Relaxed structures: amorphous C75H25 at 2.653 g/cm³

A learned potential made each cell by melting and quenching, and DFT then relaxed it at 0 K.

A cell of the glass, at a fixed density (90 C and 30 H atoms), relaxed in r2SCAN+rVV10:
120
Lattice="8.8601 0 0 0 8.8601 0 0 0 8.8601" pbc="T T T"
C 3.494 1.171 0.105
C 6.177 6.987 0.055
C 7.255 2.121 0.194
C 0.746 2.423 0.173
C 1.728 3.538 0.156
H 6.583 7.965 0.23
C 5.729 2.393 0.322
H 8.01 5.416 0.363
C 8.778 4.684 0.522
C 4.834 1.201 0.59
C 2.44 0.283 0.652
C 8.339 3.191 0.838
C 5.894 4.708 0.829
C 7.597 0.863 0.925
H 4.14 6.628 0.889
C 8.822 0.353 1.042
C 1.172 1.185 0.98
H 3.774 3.297 1.009
C 6.404 6.075 1.194
C 5.218 0.228 1.431
C 5.925 3.408 1.435
C 1.584 6.479 1.369
H 3.752 4.916 1.526
C 1.903 3.933 1.612
H 0.073 8.275 1.552
C 0.944 5.158 1.681
C 3.374 3.945 1.767
C 6.576 0.353 1.89
H 4.376 1.871 2.014
C 2.855 8.579 2.025
C 8.009 3.175 2.293
H 4.6 7.279 2.295
C 4.326 8.307 2.332
H 4.965 5.719 2.448
C 6.845 6.648 2.355
C 2.018 7.339 2.362
C 1.453 1.576 2.523
C 6.657 2.895 2.539
C 7.104 8.032 2.637
C 1.443 3.036 2.847
C 2.724 0.927 2.993
H 0.65 1.095 3.048
C 6.468 1.484 3.022
C 4.003 1.889 2.993
C 3.737 3.335 3.105
C 0.372 5.122 3.07
H 8.288 5.638 3.076
H 3.428 5.729 3.209
H 6.848 6.018 3.231
C 0.126 3.629 3.278
C 4.489 5.543 3.399
C 7.865 8.579 3.638
C 7.66 1.103 3.824
C 5.163 1.273 3.807
C 4.653 4.166 3.817
C 1.845 7 3.751
C 2.496 3.375 3.9
C 4.496 8.731 3.869
C 1.182 5.804 4.118
H 8.649 8.064 4.135
H 2.348 4.403 4.156
C 3.021 0.265 4.366
C 4.914 6.346 4.489
C 8.503 3.358 4.714
C 8.362 1.842 4.756
C 4.894 7.645 4.774
C 2.279 7.87 4.754
C 7.182 4.008 4.911
H 8.544 6.677 4.891
H 6.954 7.3 4.862
H 0.863 0.256 4.982
C 5.613 1.74 5.178
C 2.742 2.716 5.223
C 6.925 5.307 5.207
C 4.917 4.081 5.304
H 6.427 1.071 5.411
C 1.098 5.372 5.437
C 7.609 6.613 5.378
C 0.41 1.092 5.491
C 3.15 1.264 5.518
C 6.101 3.15 5.519
C 5.476 5.495 5.547
H 1.808 2.825 5.721
C 0.442 4.127 5.793
C 3.688 3.544 6.067
C 2.069 7.5 6.112
C 4.568 1.361 6.159
C 5.062 7.773 6.195
H 3.131 4.368 6.496
C 1.596 6.21 6.471
C 0.92 1.411 6.677
H 7.463 8.303 6.674
C 4.989 0.087 6.832
C 2.34 0.997 6.821
C 5.396 6.377 6.761
C 7.7 7.246 6.783
C 6.564 3.124 7.014
C 4.21 2.547 7.104
C 0.435 3.757 7.09
H 7.313 1.059 7.199
H 7.103 4.048 7.166
H 8.67 7.197 7.249
C 2.225 8.427 7.162
C 7.521 2.056 7.581
C 0.188 2.341 7.561
H 3.512 5.56 7.578
C 6.68 6.505 7.561
H 7.089 5.506 7.671
C 3.207 1.737 7.799
C 1.461 5.874 7.838
H 5.296 0.158 7.86
C 5.32 3.171 7.936
C 4.53 5.772 7.861
C 0.911 4.569 8.222
H 4.184 7.775 8.44
H 2.659 3.395 8.504
C 5.204 4.586 8.473
C 2.099 8.101 8.482
C 1.725 6.808 8.846
C 4.641 6.886 8.831

A cell of the glass, at a fixed density (90 C and 30 H atoms), relaxed in r2SCAN+rVV10:
120
Lattice="8.8601 0 0 0 8.8601 0 0 0 8.8601" pbc="T T T"
C 6.548 2.727 0.142
C 1.533 5.551 0.241
C 1.135 3.027 0.428
C 1.125 7.898 0.386
C 3.717 4.457 0.53
C 8.055 6.305 0.512
C 8.144 4.747 0.579
C 5.099 5.182 0.614
C 4.651 6.673 0.566
C 2.644 7.973 0.623
C 4.23 1.12 0.911
C 8.845 2.14 0.884
C 0.651 6.62 0.871
H 0.646 8.662 0.976
H 5.003 0.348 1.074
H 5.396 7.289 1.053
H 0.44 1.227 1.237
C 2.665 5.383 1.182
C 2.957 0.45 1.289
C 3.515 3.237 1.301
C 3.343 6.77 1.313
C 7.248 8.624 1.334
C 7.358 7.21 1.474
C 5.937 2.918 1.591
C 2.095 3.175 1.66
C 4.516 2.321 1.859
C 5.737 4.499 1.879
C 8.23 4.378 2.009
C 8.31 2.808 2.177
C 2.167 0.817 2.306
C 2.002 4.547 2.332
C 0.789 6.468 2.339
H 3.532 6.996 2.356
C 7.056 0.663 2.455
C 6.942 2.292 2.553
H 4.922 4.558 2.589
C 6.971 5.046 2.646
C 7.12 6.568 2.637
C 0.585 5.034 2.657
C 1.855 2.222 2.79
H 4.73 0.003 3.116
C 0.418 2.408 3.247
C 1.512 7.197 3.183
C 1.797 8.665 3.294
C 4.231 2.082 3.492
H 3.717 4.761 3.535
H 4.715 6.945 3.602
C 7.088 8.852 3.641
C 2.727 4.348 3.667
H 0.383 4.905 3.707
C 6.996 7.433 3.709
H 0.902 0.192 3.779
C 2.81 2.741 3.855
C 4.344 0.541 3.984
C 6.657 2.956 3.993
C 6.934 4.491 4.01
H 4.861 3.955 4.193
C 5.159 2.925 4.338
C 2.985 8.777 4.353
C 0.06 2.231 4.537
C 1.878 6.664 4.551
C 4.428 6.806 4.643
H 4.497 5.752 4.834
C 6.883 0.677 4.926
C 2.126 5.141 4.855
C 6.652 6.826 4.882
H 8.67 7.03 4.917
C 7.462 2.184 4.979
C 6.899 5.399 5.027
C 3.117 7.412 4.95
H 2.573 0.502 5.146
H 1.165 4.685 5.088
C 5.394 0.191 5.201
C 2.412 2.34 5.257
H 0.807 8.396 5.255
C 0.748 7.32 5.354
C 5.478 7.486 5.53
H 7.495 0.146 5.64
C 1.079 2.074 5.553
C 4.839 2.667 5.769
H 3.973 4.538 5.905
H 3.089 7.532 6.028
H 5.019 0.568 6.138
C 3.002 4.96 6.111
C 3.533 2.252 6.151
C 7.291 2.698 6.43
C 7.252 5.305 6.412
H 0.933 4.152 6.624
H 3.23 5.87 6.645
C 5.825 2.623 6.718
C 0.561 1.565 6.831
H 2.549 4.273 6.813
C 0.813 6.953 6.771
H 7.611 8.39 6.847
H 1.792 6.554 6.92
C 8.613 5.931 7.04
C 5.355 7.058 6.997
C 7.683 4.025 7.082
C 3.475 1.508 7.334
C 8.179 1.883 7.303
C 0.222 4.505 7.347
C 1.303 0.461 7.374
C 6.307 6.018 7.391
C 2.642 0.365 7.474
C 0.607 8.109 7.803
C 7.955 8.147 7.839
C 5.513 2.376 8.045
C 7.719 6.666 8.02
C 4.44 7.328 8.017
C 3.272 8.088 8.136
H 1.991 5.918 8.207
H 3.486 4.316 8.334
H 6.246 0.276 8.423
C 4.397 1.667 8.363
C 5.982 5.014 8.366
H 1.709 2.552 8.497
C 7.074 4.079 8.522
C 7.752 1.722 8.736
C 7.277 0.248 8.811
C 0.628 4.382 8.787

A cell of the glass, at a fixed density (90 C and 30 H atoms), relaxed in r2SCAN+rVV10:
120
Lattice="8.8601 0 0 0 8.8601 0 0 0 8.8601" pbc="T T T"
C 7.198 2.179 0.104
H 1.337 5.176 0.202
C 3.34 5.911 0.318
H 8.778 6.964 0.431
H 2.118 1.918 0.702
C 8.478 2.508 0.684
C 5.616 7.65 0.734
C 3.884 4.622 0.843
H 0.29 0.464 0.941
C 6.035 2.55 0.907
C 2.593 8.179 0.923
C 6.945 7.783 0.999
H 3.99 0.621 1.341
C 3.228 6.953 1.389
C 8.818 1.32 1.533
H 4.165 2.369 1.504
H 5.633 0.576 1.602
C 5.171 4.885 1.556
C 2.321 1.684 1.734
C 8.506 3.532 1.703
C 3 0.406 1.779
C 6.151 3.819 1.792
C 2.97 3.97 1.853
C 7.521 4.424 1.858
C 4.635 7.263 1.858
C 6.107 1.431 2.042
C 3.374 2.615 2.173
C 5.381 6.042 2.186
C 1.76 4.353 2.329
C 7.568 8.244 2.312
C 7.599 0.929 2.408
C 1.048 1.81 2.487
C 7.715 5.604 2.536
C 1.38 5.689 2.523
C 0.115 6.27 2.514
C 0.079 7.698 2.468
C 0.732 3.32 2.663
C 2.534 6.556 2.725
C 4.534 8.135 3.038
H 3.292 5.957 3.241
C 6.512 6.214 3.182
C 3.267 8.821 3.226
C 6.106 3.313 3.321
C 5.477 1.949 3.359
C 0.852 8.336 3.542
C 3.951 2.334 3.558
C 6.802 7.668 3.574
C 2.27 7.773 3.63
H 7.118 3.349 3.658
H 0.362 3.566 3.655
C 5.597 8.439 3.717
C 0.797 0.997 3.769
C 8.113 1.305 3.85
H 8.063 2.364 3.965
C 5.278 4.226 4.053
C 4.083 3.719 4.23
C 3.323 1.062 4.286
C 5.919 5.481 4.424
C 5.731 0.863 4.467
H 2.151 3.267 4.505
H 3.295 4.361 4.569
H 0.109 6.671 4.56
C 0.131 7.746 4.748
H 7.764 4.542 4.814
C 7.216 0.725 4.924
C 1.87 1.286 4.946
H 2.143 6.241 4.947
H 5.237 6.2 4.872
C 7.535 8.095 4.936
C 2.357 7.285 5.09
H 1.332 5.094 5.19
H 0.056 3.317 5.251
C 4.412 0.771 5.378
C 2.022 2.71 5.416
C 6.969 5.02 5.395
C 1.133 7.875 5.823
H 7.402 1.22 5.865
C 3.552 7.295 5.939
H 6.434 2.988 5.991
C 0.821 3.341 6.023
C 4.474 8.26 6.068
C 1.474 0.419 6.185
C 1.139 4.819 6.227
H 4.34 5.375 6.182
C 7.573 6.052 6.166
C 7.123 7.436 6.348
C 3.207 2.794 6.386
C 6.429 3.995 6.404
C 4.178 1.789 6.461
H 5.41 4.23 6.671
C 3.661 6.018 6.737
C 0.038 5.754 6.759
H 8.058 2.617 7.012
C 0.583 7.135 7.016
C 5.663 8.101 7.028
C 0.265 2.554 7.146
C 2.423 5.051 7.143
C 0.525 1.094 7.166
H 6.99 4.008 7.338
C 3.186 3.761 7.405
C 8.151 7.82 7.473
C 1.914 0.582 7.632
C 5.912 0.587 7.627
C 4.963 1.637 7.609
C 8.265 0.385 7.663
H 8.685 5.397 7.771
H 2.549 1.404 7.893
C 4.225 6.387 8.066
C 1.573 7.069 8.052
C 7.13 1.042 8.169
C 5.207 7.276 8.234
C 0.501 3.122 8.484
C 4.03 3.652 8.54
H 0.122 4.134 8.457
C 2.037 5.736 8.462
C 2.055 8.255 8.502
H 7.34 6.173 8.637
C 4.928 2.589 8.668
H 1.539 3.195 8.766
C 7.807 7.144 8.832

A cell of the glass, at a fixed density (90 C and 30 H atoms), relaxed in r2SCAN+rVV10:
120
Lattice="8.8601 0 0 0 8.8601 0 0 0 8.8601" pbc="T T T"
C 6.084 6.588 0.144
C 5.608 3.678 0.239
H 0.654 6.196 0.213
H 8.092 7.061 0.244
C 3.491 1.631 0.327
C 8.642 1.752 0.318
H 3.679 6.293 0.4
C 6.319 0.067 0.503
C 6.914 4.265 0.579
C 1.141 2.056 0.949
H 2.04 8.138 0.85
H 3.734 8.49 0.878
C 6.233 1.44 1.022
C 5.719 7.845 0.99
C 1.155 3.524 1.235
C 6.509 5.575 1.198
C 2.375 4.179 1.315
C 7.639 1.877 1.417
C 3.325 6.52 1.415
C 2.949 7.976 1.416
C 4.827 4.014 1.484
C 7.6 3.391 1.648
C 8.85 4.118 1.616
C 2.263 5.535 1.645
H 0.597 8.559 1.552
C 3.792 1.885 1.754
C 3.572 3.438 1.919
C 5.243 5.188 1.883
C 8.719 5.482 2.041
H 7.496 8.773 1.996
C 5.257 1.591 2.14
C 7.517 6.213 2.094
C 1.116 6.002 2.26
C 1.391 1.498 2.361
C 4.456 6.297 2.36
C 5.316 7.529 2.415
C 0.582 0.24 2.499
C 7.963 0.747 2.501
H 7.089 3.605 2.57
C 2.85 1.259 2.758
C 2.907 8.582 2.804
H 0.965 2.219 3.067
C 6.657 7.102 3.102
H 6.349 4.948 3.279
C 5.689 1.43 3.399
C 3.291 3.518 3.411
C 1.512 8.219 3.402
C 1.294 6.716 3.48
C 4.124 8.046 3.553
C 7.081 0.865 3.743
C 3.984 6.529 3.761
H 6.571 3.22 3.874
C 6.446 5.818 3.902
C 3.322 2.106 4.022
C 2.585 6.01 4.139
H 0.067 4.037 4.188
C 2.65 4.457 4.161
C 6.944 8.219 4.209
C 4.695 1.496 4.52
C 5.114 5.958 4.627
C 0.054 6.586 4.595
C 7.109 3.144 4.815
C 7.641 5.635 4.823
C 8.266 7.917 4.792
C 1.508 8.686 4.775
C 4.509 8.837 4.829
C 7.669 1.777 4.865
H 1.422 2.023 4.937
C 8.143 4.204 4.932
H 4.736 4.983 4.863
C 2.426 2.296 5.23
C 0.178 0.035 5.265
C 5.809 8.162 5.268
C 2.309 3.831 5.489
H 5.475 4.177 5.643
C 2.379 6.555 5.56
C 2.412 8.038 5.582
C 8.573 1.279 5.741
C 6.048 3.3 5.829
H 1.287 4.054 5.758
C 0.908 6.346 5.805
C 5.586 6.742 5.822
C 5.19 2.089 5.883
H 8.58 4.092 5.921
C 6.99 6.181 6.098
H 6.249 8.724 6.064
C 3.454 8.842 6.152
H 5.846 1.326 6.281
C 2.897 1.491 6.443
C 3.317 5.888 6.431
C 3.18 4.522 6.468
H 6.483 3.515 6.795
C 4.099 2.277 6.954
C 0.358 6.217 7.006
C 4.495 6.663 6.953
C 0.288 1.514 7.118
C 7.792 6.417 7.137
H 6.775 0.158 7.279
C 3.978 3.774 7.265
C 4.097 8.106 7.304
C 1.791 1.491 7.453
H 7.682 2.988 7.554
H 4.972 8.618 7.663
H 6.45 2.1 7.917
C 8.634 2.677 7.918
H 0.426 3.549 7.943
C 4.901 4.504 8.086
C 5.096 5.872 8.071
H 3.377 8.118 8.11
H 1.762 5.181 8.208
C 1.224 6.124 8.17
H 1.963 6.923 8.168
C 7.231 8.678 8.198
C 8.605 0.508 8.262
C 4.452 1.807 8.291
C 7.342 7.15 8.315
H 0.495 8.604 8.467
H 7.541 4.452 8.576
C 5.754 2.238 8.724
C 2.131 1.669 8.759

A cell of the glass, at a fixed density (90 C and 30 H atoms), relaxed in r2SCAN+rVV10:
120
Lattice="8.8601 0 0 0 8.8601 0 0 0 8.8601" pbc="T T T"
C 8.656 3.981 0.028
C 6.52 7.817 0.08
H 2.573 5.168 0.153
C 4.859 3.425 0.324
H 1.336 7.862 0.305
C 6.79 1.347 0.36
C 5.968 6.489 0.434
C 7.206 3.818 0.64
C 3.415 7.721 0.578
H 0.529 5.91 0.652
H 3.396 6.644 0.755
H 5.003 6.509 0.902
C 6.343 0.103 1.037
C 2.08 8.187 1.035
C 1.806 0.802 1.25
C 2.204 3.15 1.225
C 0.666 3.385 1.216
H 7.938 6.413 1.208
H 5.292 0.202 1.321
C 7.273 2.394 1.311
H 4.13 8.114 1.288
H 8.744 7.788 1.384
C 8.732 2.141 1.511
C 4.504 3.98 1.556
C 6.941 6.233 1.567
C 0.379 0.927 1.668
C 6.884 4.757 1.842
C 3.15 4.071 1.868
H 1.835 7.606 1.91
C 8.572 8.575 2.106
C 2.421 1.932 2.189
C 0.392 4.299 2.349
H 4.591 1.762 2.416
C 7.112 8.673 2.38
C 5.564 4.44 2.554
C 6.69 2.191 2.723
C 7.967 4.441 2.742
C 6.742 7.211 2.796
H 4.707 7.461 2.843
C 3.697 1.783 3.033
H 1.684 2.081 2.968
C 2.711 4.724 2.993
H 0.201 8.249 3.029
H 3.449 8.528 3.015
C 1.318 4.891 3.16
H 2.151 7.111 3.205
C 6.927 1.018 3.336
C 4.966 5.543 3.401
H 7.553 6.94 3.452
C 5.421 6.97 3.512
H 5.411 0.362 3.627
C 6.211 3.326 3.567
C 3.513 0.468 3.748
C 3.672 5.41 3.775
H 0.197 2.517 3.949
C 7.519 3.994 4.042
C 3.93 2.748 4.246
C 0.823 5.833 4.215
C 1.85 6.941 4.231
C 4.811 0.265 4.525
C 2.274 0.544 4.545
C 5.325 2.926 4.746
C 8.494 2.992 4.761
C 8.348 6.162 4.807
C 1.46 8.255 4.792
C 6.918 1.026 4.884
C 7.389 5.168 4.869
C 3.059 6.187 4.852
C 5.111 7.667 4.905
H 7.073 0 5.187
C 2.992 2.828 5.221
C 5.555 1.415 5.346
C 2.142 1.694 5.275
C 1.141 4.886 5.317
H 5.985 7.601 5.535
C 0.32 8.374 5.523
C 7.928 1.868 5.621
C 0.577 3.715 5.622
C 3.887 7.118 5.646
C 8.331 7.223 5.741
H 3.224 7.956 5.668
C 6.523 5.043 5.883
C 2.395 5.257 5.865
C 5.586 3.89 5.984
C 0.089 0.858 6.145
H 3.669 0.288 6.276
C 3.068 3.933 6.293
C 1.343 1.565 6.462
C 4.382 4.437 6.617
C 1.01 3.018 6.869
C 7.521 6.995 6.891
C 5.561 1.645 6.963
C 7.545 2.503 7.023
C 6.713 5.868 6.966
H 1.542 6.868 6.986
H 8.52 0.63 7.099
C 6.174 3.091 7.138
C 2.306 6.105 7.112
C 3.71 6.708 7.154
C 3.469 0.391 7.324
C 4.555 5.5 7.449
C 2.028 0.661 7.501
H 1.489 8.579 7.501
C 8.644 3.199 7.615
C 2.174 3.667 7.553
C 4.326 1.528 7.664
H 8.815 5.855 7.847
C 6.839 1.442 7.859
C 3.911 7.949 8.01
C 7.5 7.864 8.014
H 4.997 8.078 8.045
C 5.888 5.485 8.124
C 1.915 5.078 8.155
H 8.274 8.582 8.158
C 6.077 3.913 8.483
H 0.735 1.714 8.581
C 4.01 2.467 8.586
C 0.48 5.307 8.607
C 1.772 1.425 8.711
C 2.571 2.686 8.726

A cell of the glass, at a fixed density (90 C and 30 H atoms), relaxed in r2SCAN+rVV10:
120
Lattice="8.8601 0 0 0 8.8601 0 0 0 8.8601" pbc="T T T"
C 4.911 7.866 0.014
C 7.647 6.622 0.076
H 3.291 3.563 0.179
C 0.309 6.8 0.337
C 4.93 0.435 0.385
C 2.28 5.317 0.449
H 7.172 7.56 0.387
C 0.421 0.417 0.503
C 5.426 5.538 0.625
H 1.444 0.772 0.677
C 8.371 1.604 0.799
C 6.933 5.545 0.782
C 0.971 5.594 0.84
C 4.978 6.91 0.932
C 7.058 1.071 1.036
C 3.11 4.252 1.03
H 2.804 8.356 0.983
C 0.344 7.95 1.261
C 7.539 4.501 1.369
C 4.586 4.548 1.55
C 0.179 4.67 1.695
C 5.334 3.259 1.765
C 4.976 0.766 1.886
C 4.467 2.152 1.95
C 0.935 3.425 1.912
C 2.29 3.381 1.888
C 6.771 3.465 1.964
C 2.85 8.581 2.048
C 3.036 2.177 2.114
C 6.388 0.873 2.227
C 0.064 2.258 2.193
C 5.094 7.339 2.337
C 2.289 1.074 2.423
H 6.102 7.788 2.361
C 0.723 7.838 2.549
C 4.25 8.556 2.598
H 0.078 5.083 2.715
H 7.301 6.453 2.75
H 2.498 6.592 2.751
C 7.625 2.681 2.929
C 2.137 7.603 2.902
H 8.024 0.144 3.001
C 4.391 5.051 3.005
H 3.353 5.385 3.041
C 0.901 1.307 3.104
C 6.777 1.547 3.319
C 0.152 0.003 3.366
C 5.215 6.251 3.384
H 6.887 4.921 3.494
C 6.703 5.982 3.523
H 0.393 6.454 3.53
H 3.934 3.072 3.808
H 7.874 3.277 3.807
C 3.949 8.612 4.034
C 4.398 3.995 4.116
C 2.691 8.187 4.177
H 0.659 3.928 4.345
H 1.527 5.537 4.513
C 6.237 1.293 4.588
C 1.071 1.794 4.59
C 0.651 6.178 4.557
H 2.097 1.495 4.747
H 3.687 4.4 4.825
C 4.836 6.616 4.826
H 8.032 4.622 4.946
C 7.111 6.45 4.883
C 7.316 7.944 4.924
C 8.721 8.485 4.857
C 6.228 8.719 4.921
C 5.549 3.627 5.031
H 3.806 6.326 5.029
C 0.991 3.205 5.061
C 4.879 8.115 5.079
C 8.294 5.631 5.223
C 5.818 2.267 5.412
C 0.845 7.411 5.425
C 2.125 8.12 5.439
C 0.125 0.963 5.507
H 8.08 1.551 5.574
C 5.904 5.987 5.72
C 5.986 4.514 5.927
C 1.995 3.725 6.013
H 2.192 4.784 5.971
C 2.201 0.448 6.503
C 3.22 1.498 6.478
H 3.893 5.473 6.458
C 4.371 8.34 6.518
C 3.042 2.931 6.579
C 0.672 3.402 6.572
C 4.429 0.961 6.679
C 8.503 5.706 6.723
C 2.895 7.978 6.686
C 5.612 1.881 6.833
C 0.782 6.697 6.757
H 7.265 0.609 6.912
C 0.817 0.864 6.879
H 7.628 7.506 6.999
C 8.604 4.337 7.158
C 5.961 6.421 7.163
C 3.9 3.605 7.348
C 6.169 4.126 7.422
C 7.436 6.542 7.44
H 6.157 8.383 7.383
C 0.592 2.232 7.478
C 3.935 5.1 7.475
C 2.197 6.932 7.497
C 5.327 7.713 7.474
C 6.846 1.348 7.573
C 5.197 3.018 7.681
C 7.597 3.705 7.797
H 8.152 8.609 7.844
C 5.375 5.316 7.979
C 0.897 7.427 7.991
C 0.336 8.789 7.956
C 8.034 2.297 8.114
C 2.852 5.851 8.171
H 1.302 2.425 8.294
H 5.293 2.759 8.735
C 6.287 0.878 8.833
H 4.107 0.986 8.781
